Relaxed structures: P63/mmc Re(0001) on P21/c MoO2(010)

4 cells of Re(0001) on 1 of MoO2(010), with [2-1-10] along [100]; the film is strained by +2.5% and +0.3% in the plane and −0.8% along its normal. The learned potential PET-MAD placed the film on the substrate, for up to three pairs of terminations. DFT then relaxed up to 6 Å on each side of the interface, with the rest of the substrate held and the rest of the film rigid, and the same atoms of each slab alone.

The interface (Mo10O20Re24), relaxed in r2SCAN+rVV10:
54
Lattice="5.5338 0 0 -2.6986 4.8711 0 0 0 38.4" pbc="T T F"
O 0.161 0.01 7.092
O -0.855 2.703 7.386
Mo 4.905 1.095 8.438
Mo -1.967 3.765 8.535
O 3.235 1.938 9.304
O 1.826 4.236 9.369
O 0.453 1.832 9.761
O -0.8 4.432 9.832
Mo 2.061 1.383 10.854
Mo 0.754 3.479 10.915
O 3.636 0.439 11.796
O 2.386 3.035 11.909
O 0.956 0.585 12.215
O -0.492 2.874 12.302
Mo 4.865 1.039 13.257
Mo -2.03 3.832 13.333
O 3.304 1.981 14.236
O 1.852 4.264 14.332
O 0.436 1.823 14.669
O -0.813 4.416 14.777
Mo 2.086 1.387 15.679
Mo 0.772 3.471 15.746
O 3.628 0.459 16.669
O 2.443 3.051 16.713
O 0.98 0.627 17.177
O -0.426 2.901 17.232
Mo 4.843 1.094 18.102
Mo -2.034 3.789 18.162
O 2.904 1.711 19.096
O 1.546 4.096 19.11
Re 2.751 0.01 20.445
Re -1.251 2.508 20.441
Re 0.07 0.07 20.485
Re 1.417 2.428 20.465
Re 0.046 1.651 22.588
Re 2.824 1.65 22.56
Re -1.302 4.081 22.578
Re 1.469 4.08 22.564
Re 1.442 2.473 24.848
Re 0.025 0.035 24.871
Re 2.791 0.041 24.852
Re -1.327 2.469 24.872
Re 0.051 1.647 26.997
Re 2.818 1.647 26.997
Re -1.298 4.083 26.997
Re 1.468 4.083 26.997
Re 0.022 0.03 29.247
Re 2.788 0.03 29.247
Re -1.328 2.465 29.247
Re 1.439 2.465 29.247
Re 0.054 1.644 31.33
Re 2.82 1.644 31.33
Re -1.296 4.079 31.33
Re 1.471 4.079 31.33

The strained slab of P63/mmc Re(0001) alone (Re24), relaxed in r2SCAN+rVV10:
24
Lattice="5.5338 0 0 -2.6986 4.8711 0 0 0 24" pbc="T T F"
Re 2.732 0.011 6.596
Re 5.498 0.011 6.596
Re 1.382 2.446 6.596
Re 4.149 2.446 6.596
Re -0.011 1.63 8.66
Re 2.756 1.63 8.66
Re -1.36 4.066 8.66
Re 1.407 4.066 8.66
Re 2.748 0.001 10.96
Re 5.515 0.001 10.96
Re 1.399 2.436 10.96
Re 4.166 2.436 10.96
Re 0.001 1.619 13.09
Re 2.768 1.619 13.09
Re -1.348 4.055 13.09
Re 1.419 4.055 13.09
Re 2.739 0.002 15.339
Re 5.506 0.002 15.339
Re 1.389 2.437 15.339
Re 4.156 2.437 15.339
Re 0.004 1.616 17.423
Re 2.771 1.616 17.423
Re -1.345 4.051 17.423
Re 1.421 4.051 17.423
